Relaxed surfaces of BaCo10As6 (Pnma)

Miller indices refer to the conventional cell with roughly a = 16.4 Å, b = 6.9 Å, c = 9.0 Å. A slab's termination, or an adsorbate's site, needn't be the most stable one. Unless it was free, the lattice is the bulk crystal's, which may come from another functional.

A (100) slab (24 As, 4 Ba and 40 Co atoms), relaxed in RPBE:
68
Lattice="6.9177 0 0 0 9.0219 0 0 0 32.2499" pbc="T T F"
Ba 1.729 4.492 8.193
Co 1.729 0.574 8.738
Co 5.188 3.176 8.908
As 3.497 1.822 9.394
As 6.879 1.822 9.394
As 5.188 5.378 9.487
As 1.729 7.446 9.628
Co 3.508 6.424 10.846
Co 6.868 6.424 10.846
Co 0.416 9.02 10.824
Co 3.043 9.02 10.824
Co 1.729 2.3 10.873
Co 3.868 3.827 10.937
Co 6.509 3.827 10.937
Co 5.188 1.631 11.265
As 1.729 4.685 11.349
As 5.188 8.187 11.252
Co 1.729 7.424 12.557
As 1.729 0.853 12.693
As 5.188 4.326 12.792
Co 3.467 2.544 13.126
Co 6.909 2.544 13.126
Co 5.188 6.742 13.084
Co 3.889 0.021 13.185
Co 6.487 0.021 13.185
Co 0.404 5.144 13.178
Co 3.055 5.144 13.178
As 0.093 7.14 14.435
As 3.366 7.14 14.435
As 5.188 1.537 14.54
As 1.729 3.644 14.59
Co 5.188 8.287 15.319
Co 1.729 5.88 15.389
Ba 1.729 0.415 16.092
Ba 5.188 4.926 16.157
Co 5.188 1.369 16.86
Co 1.729 3.776 16.93
As 1.729 6.048 17.709
As 5.188 8.155 17.659
As 3.552 2.629 17.815
As 6.825 2.629 17.815
Co 3.862 0.633 19.071
Co 6.514 0.633 19.071
Co 0.431 4.532 19.065
Co 3.028 4.532 19.065
Co 0.008 7.055 19.124
Co 3.45 7.055 19.124
Co 1.729 2.231 19.166
As 1.729 8.837 19.458
As 5.188 5.364 19.556
Co 5.188 2.914 19.693
As 5.188 0.175 20.901
As 1.729 3.677 20.997
Co 1.729 6.143 20.985
Co 0.409 8.339 21.312
Co 3.05 8.339 21.312
Co 0.049 1.914 21.403
Co 3.409 1.914 21.403
Co 3.875 4.51 21.425
Co 6.502 4.51 21.425
Co 5.188 6.811 21.377
As 5.188 2.936 22.622
As 1.729 0.868 22.762
As 0.039 6.334 22.856
As 3.42 6.334 22.856
Co 1.729 7.688 23.341
Co 5.188 5.086 23.511
Ba 5.188 9.004 24.057

A (100) slab with H added as an adsorbate (24 As, 4 Ba, 40 Co and 1 H atoms, net moment 0.7 μB), relaxed in RPBE with the first 35 atoms held:
69
Lattice="6.9177 0 0 0 9.0219 0 0 0 32.2499" pbc="T T F"
Ba 1.729 4.492 6.943
Co 1.729 0.574 7.488
Co 5.188 3.176 7.658
As 3.497 1.822 8.144
As 6.879 1.822 8.144
As 5.188 5.378 8.237
As 1.729 7.446 8.378
Co 1.729 2.3 9.623
Co 3.508 6.424 9.596
Co 6.868 6.424 9.596
Co 0.416 9.02 9.574
Co 3.043 9.02 9.574
Co 3.868 3.827 9.687
Co 6.509 3.827 9.687
Co 5.188 1.631 10.015
As 5.188 8.187 10.002
As 1.729 4.685 10.099
Co 1.729 7.424 11.307
As 1.729 0.853 11.443
As 5.188 4.326 11.542
Co 5.188 6.742 11.834
Co 3.889 0.021 11.935
Co 6.487 0.021 11.935
Co 3.467 2.544 11.876
Co 6.909 2.544 11.876
Co 0.404 5.144 11.928
Co 3.055 5.144 11.928
As 0.093 7.14 13.185
As 3.366 7.14 13.185
As 5.188 1.537 13.29
As 1.729 3.644 13.34
Co 1.729 5.88 14.139
Co 5.188 8.287 14.069
Ba 1.729 0.415 14.842
Ba 5.188 4.926 14.907
Co 5.189 1.37 15.623
Co 1.733 3.781 15.677
As 5.167 8.147 16.403
As 1.742 6.054 16.458
As 3.536 2.625 16.564
As 6.844 2.624 16.554
Co 3.863 0.636 17.825
Co 6.516 0.623 17.824
Co 0.432 4.539 17.803
Co 3.022 4.532 17.817
Co 1.725 2.222 17.939
Co 3.469 7.058 17.857
Co 6.908 7.056 17.856
As 1.741 8.803 18.189
As 5.182 5.366 18.299
Co 5.207 2.928 18.367
As 5.172 0.183 19.669
As 1.729 3.687 19.747
Co 1.737 6.151 19.711
Co 0.401 8.349 20.039
Co 6.845 1.942 20.122
Co 5.173 6.836 20.107
Co 3.04 8.358 20.088
Co 3.491 1.959 20.151
Co 6.492 4.517 20.166
Co 3.866 4.563 20.189
As 1.726 0.903 21.346
As 5.163 3.024 21.473
As 0.089 6.373 21.504
As 3.376 6.442 21.594
Co 5.189 5.223 22.229
Co 1.66 7.814 22.238
Ba 5.485 9.013 22.879
H 1.214 8.115 23.693

A (100) slab with O added as an adsorbate (24 As, 4 Ba, 40 Co and 1 O atoms, net moment 0.8 μB), relaxed in RPBE with the first 35 atoms held:
69
Lattice="6.9177 0 0 0 9.0219 0 0 0 32.2499" pbc="T T F"
Ba 1.729 4.492 6.943
Co 1.729 0.574 7.488
Co 5.188 3.176 7.658
As 3.497 1.822 8.144
As 6.879 1.822 8.144
As 5.188 5.378 8.237
As 1.729 7.446 8.378
Co 1.729 2.3 9.623
Co 3.508 6.424 9.596
Co 6.868 6.424 9.596
Co 0.416 9.02 9.574
Co 3.043 9.02 9.574
Co 3.868 3.827 9.687
Co 6.509 3.827 9.687
Co 5.188 1.631 10.015
As 5.188 8.187 10.002
As 1.729 4.685 10.099
Co 1.729 7.424 11.307
As 1.729 0.853 11.443
As 5.188 4.326 11.542
Co 5.188 6.742 11.834
Co 3.889 0.021 11.935
Co 6.487 0.021 11.935
Co 3.467 2.544 11.876
Co 6.909 2.544 11.876
Co 0.404 5.144 11.928
Co 3.055 5.144 11.928
As 0.093 7.14 13.185
As 3.366 7.14 13.185
As 5.188 1.537 13.29
As 1.729 3.644 13.34
Co 1.729 5.88 14.139
Co 5.188 8.287 14.069
Ba 1.729 0.415 14.842
Ba 5.188 4.926 14.907
Co 5.188 1.372 15.629
Co 1.732 3.78 15.678
As 5.178 8.139 16.401
As 1.736 6.052 16.457
As 3.527 2.623 16.564
As 6.851 2.621 16.559
Co 3.871 0.625 17.823
Co 6.509 0.614 17.817
Co 0.437 4.534 17.809
Co 3.029 4.539 17.815
Co 0.006 7.052 17.844
Co 3.463 7.058 17.855
Co 1.727 2.207 17.957
As 1.74 8.8 18.173
Co 5.194 2.926 18.343
As 5.192 5.367 18.306
As 5.181 0.134 19.673
As 1.745 3.687 19.736
Co 1.746 6.148 19.705
Co 0.421 8.327 20.033
Co 6.752 1.923 20.109
Co 5.201 6.809 20.128
Co 3.041 8.349 20.076
Co 3.584 1.941 20.162
Co 3.889 4.531 20.184
Co 6.502 4.49 20.172
As 1.691 1.003 21.233
As 5.174 3.019 21.522
As 0.085 6.301 21.547
As 3.427 6.371 21.59
Co 1.711 7.704 22.113
Co 5.2 5.178 22.286
Ba 5.706 0.084 22.932
O 1.389 0.338 23.019

A (100) slab with O added as an adsorbate (24 As, 4 Ba, 40 Co and 1 O atoms, net moment 1.9 μB), relaxed in RPBE with the first 35 atoms held:
69
Lattice="6.9177 0 0 0 9.0219 0 0 0 32.2499" pbc="T T F"
Ba 1.729 4.492 6.943
Co 1.729 0.574 7.488
Co 5.188 3.176 7.658
As 3.497 1.822 8.144
As 6.879 1.822 8.144
As 5.188 5.378 8.237
As 1.729 7.446 8.378
Co 1.729 2.3 9.623
Co 3.508 6.424 9.596
Co 6.868 6.424 9.596
Co 0.416 9.02 9.574
Co 3.043 9.02 9.574
Co 3.868 3.827 9.687
Co 6.509 3.827 9.687
Co 5.188 1.631 10.015
As 5.188 8.187 10.002
As 1.729 4.685 10.099
Co 1.729 7.424 11.307
As 1.729 0.853 11.443
As 5.188 4.326 11.542
Co 5.188 6.742 11.834
Co 3.889 0.021 11.935
Co 6.487 0.021 11.935
Co 3.467 2.544 11.876
Co 6.909 2.544 11.876
Co 0.404 5.144 11.928
Co 3.055 5.144 11.928
As 0.093 7.14 13.185
As 3.366 7.14 13.185
As 5.188 1.537 13.29
As 1.729 3.644 13.34
Co 1.729 5.88 14.139
Co 5.188 8.287 14.069
Ba 1.729 0.415 14.842
Ba 5.188 4.926 14.907
Co 5.188 1.374 15.626
Co 1.729 3.781 15.679
As 5.188 8.143 16.399
As 1.729 6.053 16.459
As 3.527 2.624 16.561
As 6.849 2.624 16.561
Co 3.865 0.62 17.814
Co 6.512 0.62 17.814
Co 0.434 4.538 17.811
Co 3.025 4.538 17.811
Co 3.461 7.057 17.859
Co 6.916 7.057 17.859
Co 1.729 2.208 17.957
As 1.729 8.801 18.184
As 5.188 5.36 18.307
Co 5.188 2.923 18.35
As 5.188 0.134 19.651
As 1.729 3.684 19.738
Co 1.729 6.148 19.697
Co 3.61 1.929 20.146
Co 6.767 1.929 20.146
Co 5.188 6.811 20.122
Co 0.419 8.344 20.07
Co 3.039 8.344 20.07
Co 3.879 4.507 20.181
Co 6.497 4.507 20.181
As 1.729 1.019 21.249
As 5.188 3.021 21.53
As 0.068 6.335 21.562
As 3.39 6.335 21.562
Co 1.729 7.722 22.138
Co 5.188 5.191 22.285
Ba 5.188 0.014 22.852
O 1.729 0.362 23.023
